Relaxed structures from a DFT study of these cases:
- H2O adsorbed on a full inhibitor layer of butylphosphonic acid (bound by BuPO3H2 → PC4H10O3* + ½ H2; 5.7 per nm²) on bare Ru(0001)
- the reaction C4H10O3P* + H2O → BuPO3H2 + OH* at a full inhibitor layer of butylphosphonic acid (bound by BuPO3H2 → PC4H10O3* + ½ H2; 5.7 per nm²) on bare Ru(0001)

They can include metastable forms and reference structures, such as a clean host or a free molecule. Learned potentials proposed many of the starting structures, and made any amorphous part.

A slab (C36H92O28P9Ru100), relaxed in r2SCAN+rVV10 with the first 50 atoms held:
265
Lattice="13.485 0 0 -6.7425 11.6784 0 0 0 32.5" pbc="T T F"
Ru 0 1.557 6
Ru 2.697 1.557 6
Ru 5.394 1.557 6
Ru 8.091 1.557 6
Ru 10.788 1.557 6
Ru -1.349 3.893 6
Ru 1.348 3.893 6
Ru 4.045 3.893 6
Ru 6.742 3.893 6
Ru 9.439 3.893 6
Ru -2.697 6.229 6
Ru 0 6.229 6
Ru 2.697 6.229 6
Ru 5.394 6.229 6
Ru 8.091 6.229 6
Ru -4.046 8.564 6
Ru -1.349 8.564 6
Ru 1.348 8.564 6
Ru 4.045 8.564 6
Ru 6.742 8.564 6
Ru -5.394 10.9 6
Ru -2.697 10.9 6
Ru 0 10.9 6
Ru 2.697 10.9 6
Ru 5.394 10.9 6
Ru 1.348 0.779 8.126
Ru 4.045 0.779 8.126
Ru 6.742 0.779 8.126
Ru 9.439 0.779 8.126
Ru 12.136 0.779 8.126
Ru 0 3.114 8.126
Ru 2.697 3.114 8.126
Ru 5.394 3.114 8.126
Ru 8.091 3.114 8.126
Ru 10.788 3.114 8.126
Ru -1.349 5.45 8.126
Ru 1.348 5.45 8.126
Ru 4.045 5.45 8.126
Ru 6.742 5.45 8.126
Ru 9.439 5.45 8.126
Ru -2.697 7.786 8.126
Ru 0 7.786 8.126
Ru 2.697 7.786 8.126
Ru 5.394 7.786 8.126
Ru 8.091 7.786 8.126
Ru -4.046 10.121 8.126
Ru -1.349 10.121 8.126
Ru 1.348 10.121 8.126
Ru 4.045 10.121 8.126
Ru 6.742 10.121 8.126
Ru 2.701 1.555 10.248
Ru 5.397 1.555 10.241
Ru 10.788 1.555 10.241
Ru 4.044 3.903 10.248
Ru -4.051 8.558 10.247
Ru 2.699 10.891 10.25
Ru 0.001 1.564 10.262
Ru 8.09 1.567 10.255
Ru -1.345 3.889 10.272
Ru 1.341 3.893 10.251
Ru 6.758 3.899 10.263
Ru 9.427 3.895 10.278
Ru -2.702 6.216 10.269
Ru -0.006 6.229 10.26
Ru 2.701 6.234 10.262
Ru 5.402 6.227 10.266
Ru 8.093 6.231 10.265
Ru -1.349 8.561 10.255
Ru 1.345 8.562 10.266
Ru 4.048 8.561 10.262
Ru 6.75 8.569 10.26
Ru -5.398 10.9 10.259
Ru -2.69 10.895 10.253
Ru 0.001 10.891 10.252
Ru 5.399 10.896 10.26
Ru 1.363 0.788 12.287
Ru 4.061 0.784 12.279
Ru 6.733 0.753 12.266
Ru 9.425 0.758 12.259
Ru 12.123 0.795 12.277
Ru 0.011 3.111 12.325
Ru 2.699 3.112 12.254
Ru 5.392 3.116 12.252
Ru 8.076 3.098 12.341
Ru 10.777 3.096 12.281
Ru -1.354 5.441 12.309
Ru 1.352 5.456 12.271
Ru 4.058 5.461 12.305
Ru 6.758 5.452 12.316
Ru 9.428 5.461 12.337
Ru -2.723 7.772 12.278
Ru -0.008 7.773 12.298
Ru 2.685 7.808 12.304
Ru 5.423 7.787 12.283
Ru 8.094 7.793 12.278
Ru -4.04 10.114 12.268
Ru -1.33 10.114 12.298
Ru 1.357 10.115 12.279
Ru 4.043 10.112 12.296
Ru 6.764 10.124 12.319
O 9.224 0.613 14.296
O 12.025 0.768 14.336
O 10.716 3.088 14.337
O -3.929 10.202 14.321
O 2.709 3.141 14.355
O 5.226 3.204 14.42
O 1.474 5.415 14.377
O -0.189 7.718 14.423
O -2.632 7.827 14.423
O -1.275 10.021 14.43
O 4.199 10.091 14.446
O 6.768 0.646 14.478
O 4.064 0.791 14.463
H 4.229 3.005 14.524
O 6.718 5.307 14.461
O 9.51 5.382 14.529
O 5.328 7.838 14.466
H 4.771 8.685 14.531
O 6.692 10.379 14.525
O 1.528 0.627 14.562
O 7.987 2.867 14.57
O 0.192 3.301 14.583
O 4.207 5.495 14.611
H 2.285 6.646 14.583
H 4.734 7.054 14.614
O 2.61 7.626 14.58
H -5.918 11.516 14.606
H -0.759 4.439 14.704
O -1.473 5.19 14.695
H 5.858 0.878 14.775
P 8.12 1.412 14.949
P 1.541 3.963 14.908
H -3.521 7.987 14.935
P -1.325 8.601 14.927
P 5.33 11.041 14.896
P -3.827 11.584 14.916
P 10.616 4.45 14.987
P 5.45 4.702 14.997
H 6.125 7.931 15.75
O -4.674 8.171 15.738
O 1.506 9.684 15.687
H 0.511 6.981 15.83
H 8.336 5.661 15.862
P 2.086 8.352 15.91
O 1.151 7.224 16.544
H 12.253 1.65 16.596
C 8.384 1.035 16.687
C 10.445 4.05 16.74
C 1.909 4.121 16.654
C 5.575 4.266 16.742
H 2.616 4.956 16.659
O 6.482 7.963 16.707
C -1.572 8.476 16.714
C 5.242 11.209 16.691
C -3.779 11.328 16.693
H 1.616 11.615 16.668
H 9.433 1.314 16.842
H 5 3.337 16.82
H 9.405 3.703 16.784
H 6.624 3.971 16.818
O 8.079 5.973 16.776
P 7.983 7.544 16.794
H -2.654 8.619 16.812
H 4.233 8.897 16.76
H -2.914 10.677 16.835
H 11.06 3.156 16.876
H -1.403 7.418 16.944
H -4.661 10.716 16.913
H 4.177 11.2 16.949
H 0.223 0.796 16.99
H 2.469 3.235 16.951
C 3.394 8.313 17.125
H 5.702 10.324 17.137
C 12.633 0.82 17.195
H 3.736 7.281 17.228
H 3.81 1.549 17.273
H 0.145 5.193 17.267
H -1.01 10.406 17.534
C 3.057 0.839 17.636
C 0.795 4.402 17.645
H -3.126 6.029 17.624
H 2.103 1.375 17.654
H 6.473 1.362 17.663
H 0.217 9.187 17.695
C -0.857 9.341 17.746
C 7.538 1.576 17.827
H 0.173 3.51 17.769
H 5.643 6.144 17.839
H 7.632 2.662 17.896
C -2.786 5.027 17.883
C 5.202 5.153 17.923
H 4.118 5.285 17.96
H -1.716 5.097 18.084
H 2.615 9.917 18.327
C 8.44 8.077 18.44
H -5.097 9.172 18.395
C 2.915 8.872 18.465
H -3.99 7.827 18.582
C 12.392 1.054 18.684
H 1.98 5.744 18.808
H 2.02 8.334 18.799
H 11.315 0.989 18.886
H -0.799 2.077 18.944
H 8.893 4.555 18.905
C 1.399 4.83 18.979
H 4.46 0.058 19.058
C 3.421 0.401 19.054
C 7.991 0.953 19.145
H 5.414 3.401 19.136
C 9.964 4.544 19.133
C -1.371 8.98 19.139
H 4.926 9.164 19.117
H 1.104 11.548 19.089
H 9.073 1.107 19.244
C 5.66 4.465 19.207
H -2.435 9.229 19.211
H 10.224 3.494 19.316
H 2.116 4.065 19.298
H 6.754 4.504 19.253
H -1.31 7.89 19.251
H -3.923 11.204 19.327
H 0.733 0.142 19.398
H 6.544 7.721 19.397
H 6.097 10.727 19.397
C 3.99 8.785 19.537
C 13.143 0.08 19.582
C 7.606 7.576 19.613
H 7.755 6.5 19.741
H 3.793 2.391 19.837
H -0.286 5.897 19.811
H 4.172 7.732 19.776
C 3.226 1.494 20.095
C 0.382 5.075 20.078
H 2.174 1.783 20.167
H -0.236 4.188 20.249
H -3.367 6.431 20.198
H 0.448 9.42 20.236
H 6.205 1.41 20.297
C -0.621 9.642 20.284
H -0.729 10.728 20.26
C 7.292 1.512 20.375
C 10.234 5.362 20.389
H 7.511 2.575 20.502
H 3.972 5.002 20.457
C 5.065 5.035 20.484
H 12.973 0.286 20.641
H 5.361 6.073 20.634
H 3.453 10.611 20.568
H -2.238 5.208 20.76
H 7.752 9.375 20.773
C 3.634 9.557 20.798
C 7.964 8.307 20.904
H 0.865 5.333 21.023
H 3.552 1.168 21.085
H -4.442 8.231 21.077
H 9.543 5.094 21.192
H 7.61 0.992 21.281
H 2.727 9.16 21.261
H -0.991 9.296 21.252
H 5.394 4.469 21.359
H 4.433 9.513 21.542
H 6.131 7.869 21.976
C 7.211 7.776 22.114
H 7.43 6.717 22.277
H 7.478 8.318 23.022

A slab (C36H92O28P9Ru100), relaxed in r2SCAN+rVV10 with the first 50 atoms held:
265
Lattice="13.485 0 0 -6.7425 11.6784 0 0 0 32.5" pbc="T T F"
Ru 0 1.557 6
Ru 2.697 1.557 6
Ru 5.394 1.557 6
Ru 8.091 1.557 6
Ru 10.788 1.557 6
Ru -1.349 3.893 6
Ru 1.348 3.893 6
Ru 4.045 3.893 6
Ru 6.742 3.893 6
Ru 9.439 3.893 6
Ru -2.697 6.229 6
Ru 0 6.229 6
Ru 2.697 6.229 6
Ru 5.394 6.229 6
Ru 8.091 6.229 6
Ru -4.046 8.564 6
Ru -1.349 8.564 6
Ru 1.348 8.564 6
Ru 4.045 8.564 6
Ru 6.742 8.564 6
Ru -5.394 10.9 6
Ru -2.697 10.9 6
Ru 0 10.9 6
Ru 2.697 10.9 6
Ru 5.394 10.9 6
Ru 1.348 0.779 8.126
Ru 4.045 0.779 8.126
Ru 6.742 0.779 8.126
Ru 9.439 0.779 8.126
Ru 12.136 0.779 8.126
Ru 0 3.114 8.126
Ru 2.697 3.114 8.126
Ru 5.394 3.114 8.126
Ru 8.091 3.114 8.126
Ru 10.788 3.114 8.126
Ru -1.349 5.45 8.126
Ru 1.348 5.45 8.126
Ru 4.045 5.45 8.126
Ru 6.742 5.45 8.126
Ru 9.439 5.45 8.126
Ru -2.697 7.786 8.126
Ru 0 7.786 8.126
Ru 2.697 7.786 8.126
Ru 5.394 7.786 8.126
Ru 8.091 7.786 8.126
Ru -4.046 10.121 8.126
Ru -1.349 10.121 8.126
Ru 1.348 10.121 8.126
Ru 4.045 10.121 8.126
Ru 6.742 10.121 8.126
Ru 5.395 1.555 10.247
Ru 10.787 1.555 10.239
Ru 4.044 3.9 10.249
Ru -4.049 8.558 10.249
Ru 0.007 1.56 10.262
Ru 2.699 1.551 10.254
Ru 8.088 1.566 10.255
Ru -1.347 3.888 10.268
Ru 1.342 3.896 10.255
Ru 6.754 3.896 10.264
Ru 9.424 3.895 10.273
Ru -2.702 6.218 10.267
Ru -0.003 6.226 10.258
Ru 2.696 6.234 10.264
Ru 5.398 6.229 10.263
Ru 8.091 6.231 10.256
Ru -1.349 8.564 10.253
Ru 1.35 8.564 10.261
Ru 4.051 8.562 10.264
Ru 6.749 8.567 10.256
Ru -5.394 10.904 10.265
Ru -2.689 10.895 10.258
Ru -0.001 10.891 10.254
Ru 2.699 10.892 10.252
Ru 5.395 10.897 10.255
Ru 1.366 0.785 12.308
Ru 4.062 0.776 12.287
Ru 6.731 0.752 12.267
Ru 9.425 0.761 12.26
Ru 12.126 0.803 12.27
Ru 0.006 3.106 12.318
Ru 2.697 3.111 12.256
Ru 5.389 3.119 12.263
Ru 8.071 3.101 12.339
Ru 10.77 3.099 12.275
Ru -1.355 5.437 12.304
Ru 1.348 5.46 12.292
Ru 4.047 5.461 12.297
Ru 6.751 5.458 12.31
Ru 9.425 5.465 12.326
Ru -2.715 7.767 12.281
Ru 0.006 7.773 12.276
Ru 2.695 7.806 12.305
Ru 5.441 7.788 12.292
Ru 8.098 7.791 12.268
Ru -4.048 10.103 12.281
Ru -1.332 10.109 12.306
Ru 1.358 10.114 12.281
Ru 4.046 10.122 12.299
Ru 6.761 10.121 12.298
O 9.226 0.637 14.301
O 12.049 0.845 14.34
O 2.683 3.136 14.344
O 10.669 3.099 14.328
O 5.205 3.266 14.443
O 1.389 5.374 14.394
O 6.667 5.373 14.444
O -0.088 7.716 14.352
O -2.524 7.754 14.429
O 5.419 7.878 14.407
O -1.274 9.985 14.444
O -3.963 10.227 14.444
O 6.769 0.641 14.472
O 4.1 0.744 14.475
H 4.21 3.061 14.533
O 0.145 3.229 14.533
O 9.503 5.418 14.492
O 4.104 5.495 14.537
O 2.84 7.713 14.527
O 4.213 10.164 14.459
O 1.54 0.679 14.577
O 7.962 2.88 14.559
H 4.88 8.69 14.568
O 6.683 10.438 14.566
H -6.116 11.209 14.61
H -0.798 4.399 14.687
O -1.486 5.169 14.694
H 3.348 6.849 14.669
H 5.856 0.849 14.777
P 8.108 1.428 14.942
P 1.477 3.922 14.884
P -1.209 8.557 14.926
P 5.274 11.145 14.934
P 2.866 0.036 14.988
P 10.582 4.464 14.972
P 5.383 4.797 14.977
H -3.371 7.825 14.974
H 6.14 7.939 15.073
H -4.38 9.454 15.058
O 1.496 9.6 15.606
H 1.025 6.572 15.673
O -4.581 8.309 15.744
H 8.249 5.856 15.841
P 2.192 8.327 15.855
O 1.358 7.104 16.439
C 1.816 4.003 16.641
C 8.36 1.06 16.682
H 12.267 1.74 16.746
H 9.296 3.805 16.745
C 10.358 4.08 16.721
C 5.507 4.422 16.734
H 2.615 4.75 16.688
O 6.56 8.248 16.73
C -1.418 8.392 16.71
C 5.243 11.294 16.72
H 1.573 11.64 16.681
H 9.412 1.324 16.838
H 6.551 4.105 16.811
O 8.086 6.184 16.76
P 7.964 7.763 16.829
H -2.503 8.484 16.84
H 4.232 9.107 16.765
H -2.902 10.733 16.839
C -3.756 11.415 16.759
H 0.258 0.856 16.946
H 2.266 3.05 16.911
H 10.91 3.148 16.87
H 4.909 3.51 16.851
H -1.18 7.343 16.915
H -4.646 10.829 17.019
H 4.187 11.305 17.014
C 3.463 8.424 17.102
H 5.694 10.38 17.116
C 12.689 0.865 17.245
H 3.94 7.448 17.181
H 0.154 5.229 17.273
H 3.866 1.624 17.356
H -0.89 10.344 17.498
C 0.726 4.371 17.632
H -3.117 6.059 17.598
C 3.153 0.887 17.743
H 6.458 1.419 17.668
H 0.022 3.539 17.736
H 0.349 9.14 17.69
C -0.726 9.285 17.733
C 7.524 1.64 17.811
H 7.615 2.729 17.839
H 5.661 6.329 17.762
H 2.197 1.405 17.862
C -2.829 5.043 17.864
C 5.171 5.362 17.882
H 4.092 5.544 17.909
H -1.759 5.056 18.073
H 2.401 9.838 18.335
C 8.624 8.192 18.447
H -4.743 9.281 18.43
C 2.897 8.867 18.451
H -3.858 7.774 18.554
C 12.569 0.972 18.765
H 2.006 5.587 18.826
H 2.125 8.161 18.783
H 8.817 4.694 18.875
H 4.677 0.097 19.031
H 11.516 0.844 19.047
C 1.362 4.713 18.976
C 3.626 0.393 19.109
C 8.001 1.065 19.143
H -0.635 1.98 19.089
H 5.291 3.64 19.15
C 9.883 4.601 19.107
C -1.244 8.944 19.13
H 1.118 11.657 19.124
H 9.083 1.225 19.219
C 5.593 4.693 19.189
H 6.688 4.677 19.233
H -2.308 9.195 19.197
H 4.746 9.667 19.162
H 6.502 10.615 19.16
H 1.002 0.162 19.347
H 10.066 3.532 19.277
H 2.024 3.891 19.275
H -1.187 7.856 19.257
H 6.71 8.102 19.418
H -3.662 11.158 19.373
C 3.975 8.98 19.518
C 6.686 11.634 19.507
C 7.743 7.807 19.63
H 4.463 8.008 19.632
H 7.738 6.718 19.749
H -0.258 5.863 19.83
H 3.952 2.359 19.98
C 0.365 5.003 20.084
C 3.446 1.42 20.217
H -0.3 4.151 20.249
H -3.303 6.456 20.193
H 0.571 9.392 20.228
H -0.602 10.705 20.235
H 6.229 1.543 20.303
C -0.496 9.619 20.27
H 2.388 1.651 20.368
C 7.314 1.661 20.361
H 7.522 2.731 20.443
C 5.03 5.33 20.449
H 3.938 5.368 20.416
C 10.209 5.38 20.373
H 5.395 6.349 20.58
H 6.502 11.654 20.584
H -2.281 5.139 20.748
H -5.32 9.554 20.801
H 2.936 10.423 20.758
C 8.201 8.466 20.927
C 3.438 9.456 20.86
H 0.866 5.223 21.029
H -4.235 8.217 21.117
H 3.846 1.058 21.166
H 9.493 5.161 21.169
H -0.871 9.284 21.24
H 7.651 1.181 21.282
H 5.317 4.762 21.338
H 2.713 8.748 21.269
H 4.237 9.574 21.595
H 6.3 8.317 21.956
C 7.35 8.058 22.121
H 7.398 6.979 22.285
H 7.676 8.552 23.038

A slab (C36H90O27P9Ru100), relaxed in r2SCAN+rVV10 with the first 50 atoms held:
262
Lattice="13.485 0 0 -6.7425 11.6784 0 0 0 32.5" pbc="T T F"
Ru 0 1.557 6
Ru 2.697 1.557 6
Ru 5.394 1.557 6
Ru 8.091 1.557 6
Ru 10.788 1.557 6
Ru -1.349 3.893 6
Ru 1.348 3.893 6
Ru 4.045 3.893 6
Ru 6.742 3.893 6
Ru 9.439 3.893 6
Ru -2.697 6.229 6
Ru 0 6.229 6
Ru 2.697 6.229 6
Ru 5.394 6.229 6
Ru 8.091 6.229 6
Ru -4.046 8.564 6
Ru -1.349 8.564 6
Ru 1.348 8.564 6
Ru 4.045 8.564 6
Ru 6.742 8.564 6
Ru -5.394 10.9 6
Ru -2.697 10.9 6
Ru 0 10.9 6
Ru 2.697 10.9 6
Ru 5.394 10.9 6
Ru 1.348 0.779 8.126
Ru 4.045 0.779 8.126
Ru 6.742 0.779 8.126
Ru 9.439 0.779 8.126
Ru 12.136 0.779 8.126
Ru 0 3.114 8.126
Ru 2.697 3.114 8.126
Ru 5.394 3.114 8.126
Ru 8.091 3.114 8.126
Ru 10.788 3.114 8.126
Ru -1.349 5.45 8.126
Ru 1.348 5.45 8.126
Ru 4.045 5.45 8.126
Ru 6.742 5.45 8.126
Ru 9.439 5.45 8.126
Ru -2.697 7.786 8.126
Ru 0 7.786 8.126
Ru 2.697 7.786 8.126
Ru 5.394 7.786 8.126
Ru 8.091 7.786 8.126
Ru -4.046 10.121 8.126
Ru -1.349 10.121 8.126
Ru 1.348 10.121 8.126
Ru 4.045 10.121 8.126
Ru 6.742 10.121 8.126
Ru 0.003 1.562 10.246
Ru 2.7 1.553 10.248
Ru 5.392 1.555 10.245
Ru 8.09 1.562 10.25
Ru 10.786 1.554 10.238
Ru 4.042 3.9 10.249
Ru -1.343 8.565 10.248
Ru -1.35 3.888 10.262
Ru 1.343 3.901 10.258
Ru 6.75 3.895 10.26
Ru 9.425 3.892 10.266
Ru -2.703 6.218 10.253
Ru 0.002 6.221 10.261
Ru 2.689 6.234 10.269
Ru 5.397 6.233 10.256
Ru 8.089 6.238 10.264
Ru -4.056 8.57 10.261
Ru 1.355 8.561 10.268
Ru 4.047 8.565 10.267
Ru 6.743 8.573 10.271
Ru -5.391 10.896 10.266
Ru -2.689 10.894 10.264
Ru 0.007 10.888 10.254
Ru 2.707 10.883 10.263
Ru 5.398 10.893 10.266
Ru 1.354 0.792 12.266
Ru 4.051 0.78 12.284
Ru 6.736 0.751 12.258
Ru 9.428 0.754 12.259
Ru 12.129 0.804 12.257
Ru 0.003 3.105 12.306
Ru 2.689 3.103 12.263
Ru 5.382 3.114 12.263
Ru 8.07 3.092 12.325
Ru 10.767 3.097 12.279
Ru -1.36 5.441 12.296
Ru 6.742 5.446 12.296
Ru 1.35 5.458 12.316
Ru 4.049 5.471 12.291
Ru 9.426 5.456 12.293
Ru -2.697 7.772 12.252
Ru 0 7.76 12.276
Ru 2.717 7.807 12.323
Ru 5.401 7.787 12.267
Ru 8.073 7.806 12.32
Ru -4.031 10.141 12.31
Ru -1.315 10.105 12.301
Ru 1.367 10.104 12.295
Ru 4.076 10.101 12.335
Ru 6.767 10.149 12.335
O 9.231 0.61 14.305
O 12.047 0.848 14.286
O 10.661 3.099 14.349
O -0.17 7.601 14.343
O 4.151 0.784 14.419
O 2.648 3.097 14.373
O 6.648 5.247 14.418
O 9.459 5.413 14.395
O -2.636 7.866 14.409
O 8.148 7.99 14.442
O -1.194 9.96 14.446
O 6.765 0.639 14.458
O 7.964 2.866 14.531
O 0.106 3.208 14.479
O 5.15 3.222 14.471
O 1.395 5.34 14.47
O 4.117 5.517 14.512
O 4.38 10.097 14.503
O -3.86 10.203 14.457
H 4.153 2.999 14.557
O 3.024 7.782 14.584
H -3.394 8.479 14.588
O 6.809 10.53 14.592
H 5.835 0.884 14.71
H -0.855 4.436 14.684
O -1.539 5.193 14.698
H 3.445 6.874 14.725
P 8.11 1.415 14.92
P 1.43 3.866 14.908
P 10.52 4.484 14.939
P -1.218 8.525 14.906
P 5.418 11.154 14.911
P 5.339 4.74 14.969
H -5.706 11.557 14.99
H 5.405 8.689 15.053
P -3.588 11.543 15.121
O 1.76 0.58 15.254
O 5.812 7.916 15.53
O 1.421 9.558 15.465
H 7.698 5.783 15.641
H 1.258 6.478 15.638
P 7.378 7.842 15.704
P 2.221 8.379 15.839
H 12.194 1.909 16.4
O 7.652 6.448 16.379
O 1.499 7.087 16.4
H -1.873 10.927 16.496
H 9.143 3.863 16.625
H 8.204 0.009 16.734
C 8.319 1.1 16.673
C 1.582 3.791 16.696
C 10.178 4.221 16.684
H -1.425 7.167 16.743
C -1.495 8.255 16.666
C -2.878 11.268 16.747
C 5.234 11.489 16.687
C 5.375 4.511 16.756
H -2.561 8.479 16.777
H 3.924 9.591 16.842
H 7.723 9.946 16.797
H 4.149 11.474 16.833
H 9.379 1.311 16.851
H 1.713 2.73 16.934
H 4.805 3.593 16.93
H 2.523 4.295 16.937
H 10.773 3.362 17.001
H 6.413 4.269 16.997
H 0.103 1.184 17.148
C 7.876 8.9 17.065
C 12.494 1.173 17.151
H 3.929 1.715 17.233
H 0.273 5.43 17.225
H -4.53 8.737 17.16
C 3.33 8.758 17.193
H -3.395 10.425 17.204
H -0.475 3.848 17.323
H -3.62 6.272 17.29
H 5.645 10.669 17.283
H 6.411 1.785 17.425
H 4.006 7.926 17.37
C 0.45 4.395 17.521
H 3.805 5.813 17.452
H 5.406 6.528 17.489
H -0.438 9.934 17.566
C 3.925 0.748 17.749
C 7.468 1.818 17.703
H 7.741 2.875 17.737
C 10.267 5.346 17.706
C 4.858 5.606 17.674
C -0.73 8.907 17.806
H -2.172 5.533 17.965
H 0.192 8.353 17.963
H 4.876 0.682 18.288
H 1.846 0.885 18.286
H 6.116 8.713 18.305
H 1.75 9.794 18.251
C 7.193 8.529 18.385
H 10.872 1.406 18.545
C 11.959 1.558 18.534
C 2.591 9.135 18.48
H 7.309 7.456 18.568
H -1.379 2.63 18.693
H 8.423 4.865 18.667
C 2.807 0.705 18.779
H 2.166 8.234 18.936
H -2.468 9.474 18.94
C 0.79 4.355 19.007
C 9.475 4.975 18.958
H 7.261 0.194 19.086
C 7.656 1.216 19.091
H 1.782 4.801 19.144
C 5.011 5.21 19.137
C -1.568 8.864 19.081
H 3.736 10.834 19.078
H -1.924 7.839 19.228
H -3.986 11.369 19.182
H 8.729 1.117 19.296
H 0.881 3.312 19.328
H 9.798 3.987 19.311
H 4.539 4.235 19.3
H 6.076 5.065 19.356
H -5.858 10.375 19.387
H 4.449 9.31 19.547
C 3.497 9.845 19.476
H 3.122 2.703 19.566
H -0.325 6.121 19.581
H -4.636 9.143 19.598
C 7.765 9.306 19.563
H 5.732 11.412 19.608
C 12.586 0.813 19.704
H 9.281 6.982 19.745
H 0.168 1.031 19.774
H -1.197 4.609 19.84
C 3.021 1.678 19.927
C -0.212 5.078 19.892
H 3.353 6.378 19.906
H 5.944 2.211 19.972
H 4.907 7.205 19.97
C 9.58 5.988 20.087
C 4.421 6.235 20.093
C 6.999 2.037 20.19
H -0.519 10.372 20.237
H 7.477 3.016 20.28
C -0.831 9.328 20.327
H 3.93 1.425 20.478
H -2.884 6.066 20.465
H 0.068 8.732 20.498
H 2.191 1.66 20.637
H 12.125 1.106 20.651
H 1.948 10.54 20.824
H 0.101 5.073 20.939
H 8.935 5.717 20.927
C 7.153 8.921 20.901
H 6.087 9.157 20.936
C 2.888 9.985 20.862
H 4.542 5.932 21.135
H 7.26 7.85 21.089
H 7.066 1.541 21.161
H -1.46 9.248 21.216
H 2.675 9.004 21.296
H 3.56 10.513 21.542
H 7.634 9.455 21.723
